Relaxed structures: P4/nmm BiOBr(001) on Pnma Sb2Se3(100)

3 cells of BiOBr(001) on 1 of Sb2Se3(100), with [100] along [010]; the film is strained by +1.7% and −1.2% in the plane and +0.1% along its normal. The learned potential PET-MAD placed the film on the substrate, for up to three pairs of terminations. DFT then relaxed up to 6 Å on each side of the interface, with the rest of the substrate held and the rest of the film rigid, and the same atoms of each slab alone.

The interface (18 Bi, 18 Br, 18 O, 16 Sb and 24 Se atoms), relaxed in r2SCAN+rVV10:
94
Lattice="3.9915 0 0 0 11.6356 0 0 0 61.44" pbc="T T F"
Se 0.994 2.22 6.871
Sb 2.986 0.526 7.743
Se 2.988 5.281 7.688
Sb 0.992 4.043 8.933
Se 0.998 10.084 8.867
Sb 2.988 7.879 9.85
Se 2.992 1.492 10.121
Se 0.994 6.416 10.952
Sb 0.993 11.212 11.196
Se 2.994 9.385 12.021
Se 0.998 3.567 12.975
Sb 2.994 5.378 13.754
Se 2.994 0.633 13.966
Se 0.998 7.304 14.856
Sb 0.998 1.996 15.136
Sb 2.994 9.64 15.856
Se 2.994 4.331 16.136
Se 0.998 11.002 17.026
Sb 0.998 6.258 17.238
Se 2.994 8.068 18.017
Se 0.998 2.251 18.972
Sb 2.994 0.44 19.751
Se 2.994 5.184 19.963
Se 0.998 10.149 20.852
Sb 0.998 3.822 21.133
Sb 2.994 7.814 21.852
Se 2.994 1.487 22.133
Se 0.998 6.451 23.022
Sb 0.998 11.196 23.234
Se 2.994 9.385 24.014
Se 1.003 3.543 24.925
Sb 3 5.391 25.733
Se 2.998 0.6 26.006
Se 1.003 7.311 26.79
Sb 1.002 2.063 27.11
Sb 2.999 9.864 27.963
Se 2.998 4.28 28.074
Sb 1.002 6.337 29.172
Se 1.003 11.108 29.21
Se 2.999 8.034 30.038
Br 1.01 1.957 32.633
Br 1.009 5.817 32.67
Br 1.008 9.733 32.726
Bi 3.003 0.018 34.242
Bi 3.004 3.881 34.248
Bi 3.004 7.788 34.233
O 1.008 0.024 35.468
O 3.004 1.96 35.5
O 1.009 3.891 35.458
O 3.004 5.833 35.484
O 1.008 7.773 35.455
O 3.004 9.713 35.496
Bi 1.008 1.955 36.727
Bi 1.008 5.837 36.709
Bi 1.008 9.713 36.717
Br 3.004 0.018 38.258
Br 3.004 3.896 38.258
Br 3.004 7.775 38.258
Br 1.007 1.956 40.825
Br 1.007 5.834 40.825
Br 1.007 9.713 40.825
Bi 3.002 0.017 42.373
Bi 3.002 3.895 42.373
Bi 3.002 7.774 42.373
O 1.007 0.018 43.606
O 3.004 1.956 43.634
O 1.007 3.896 43.606
O 3.004 5.834 43.634
O 1.007 7.775 43.606
O 3.004 9.713 43.634
Bi 1.008 1.957 44.867
Bi 1.008 5.835 44.867
Bi 1.008 9.714 44.867
Br 3.004 0.018 46.415
Br 3.004 3.896 46.415
Br 3.004 7.775 46.415
Br 1.007 1.956 48.982
Br 1.007 5.834 48.982
Br 1.007 9.713 48.982
Bi 2.998 0.019 50.516
Bi 2.998 3.897 50.516
Bi 2.998 7.776 50.516
O 1.005 0.019 51.744
O 1.005 3.898 51.744
O 1.005 7.776 51.744
O 3 1.957 51.775
O 3 5.835 51.775
O 3 9.714 51.775
Bi 1.001 1.955 52.997
Bi 1.001 5.833 52.997
Bi 1.001 9.712 52.997
Br 2.999 0.021 54.585
Br 2.999 3.899 54.585
Br 2.999 7.778 54.585

The strained slab of P4/nmm BiOBr(001) alone (18 Bi, 18 Br and 18 O atoms), relaxed in r2SCAN+rVV10:
54
Lattice="3.9915 0 0 0 11.6356 0 0 0 35.84" pbc="T T F"
Br 1.01 1.955 6.965
Br 1.01 5.834 6.965
Br 1.01 9.712 6.966
Bi 3.003 0.015 8.54
Bi 3.003 3.893 8.54
Bi 3.003 7.772 8.54
O 1.009 0.014 9.76
O 3.005 1.955 9.795
O 1.009 3.893 9.76
O 3.005 5.832 9.795
O 1.009 7.771 9.76
O 3.004 9.711 9.795
Bi 1.008 1.954 11.016
Bi 1.008 5.832 11.016
Bi 1.008 9.711 11.016
Br 3.005 0.014 12.559
Br 3.005 3.893 12.559
Br 3.005 7.771 12.559
Br 1.009 1.952 15.126
Br 1.009 5.831 15.126
Br 1.009 9.709 15.126
Bi 3.004 0.013 16.674
Bi 3.004 3.891 16.674
Bi 3.004 7.77 16.674
O 1.008 0.014 17.907
O 3.005 1.952 17.935
O 1.008 3.893 17.907
O 3.005 5.831 17.935
O 1.008 7.771 17.907
O 3.005 9.709 17.935
Bi 1.01 1.953 19.168
Bi 1.01 5.832 19.168
Bi 1.01 9.71 19.168
Br 3.005 0.014 20.715
Br 3.005 3.893 20.715
Br 3.005 7.771 20.715
Br 1.009 1.952 23.283
Br 1.009 5.831 23.283
Br 1.009 9.709 23.283
Bi 3 0.015 24.817
Bi 3 3.894 24.817
Bi 3 7.772 24.817
O 1.006 0.015 26.044
O 1.006 3.894 26.044
O 1.006 7.772 26.044
O 3.002 1.953 26.075
O 3.002 5.832 26.075
O 3.002 9.71 26.075
Bi 1.002 1.951 27.298
Bi 1.002 5.83 27.298
Bi 1.002 9.708 27.298
Br 3.001 0.017 28.886
Br 3.001 3.895 28.886
Br 3.001 7.774 28.886
